Relaxed crystal structures

FeRh2BO6 (Pnma), relaxed in r2SCAN+U:
{"group": "Pbnm", "cell": {"a": 4.474, "b": 10.13, "c": 8.622}, "sites": [["Fe", "4c", 0.9648, 0.9183, 0.25], ["Rh", "8d", 0.9944, 0.6351, 0.4278], ["B", "4c", 0.4171, 0.7299, 0.25], ["O", "4c", 0.7366, 0.7297, 0.25], ["O", "4c", 0.2791, 0.5904, 0.25], ["O", "8d", 0.2664, 0.7953, 0.1142], ["O", "8d", 0.738, 0.9677, 0.0742]]}

Co2FeBO6 (Pnma), relaxed in r2SCAN+U:
{"group": "Pbnm", "cell": {"a": 4.401, "b": 9.8, "c": 8.473}, "sites": [["Fe", "4c", 0.9705, 0.9057, 0.25], ["Co", "8d", 0.9722, 0.6272, 0.4285], ["B", "4c", 0.406, 0.708, 0.25], ["O", "4c", 0.7366, 0.7119, 0.25], ["O", "4c", 0.2843, 0.569, 0.25], ["O", "8d", 0.258, 0.776, 0.1106], ["O", "8d", 0.7188, 0.9631, 0.0784]]}

FeRu(BO3)2 (P-1), relaxed in r2SCAN+U:
{"group": "P-1", "cell": {"a": 4.652, "b": 4.667, "c": 5.615, "alpha": 113.96, "beta": 90.79, "gamma": 119.51}, "sites": [["Fe", "1a", 0, 0, 0], ["Ru", "1f", 0.5, 0, 0.5], ["B", "2i", 0.2475, 0.4941, 0.7365], ["O", "2i", 0.053, 0.7922, 0.2597], ["O", "2i", 0.2548, 0.7943, 0.7407], ["O", "2i", 0.464, 0.5168, 0.2611]]}
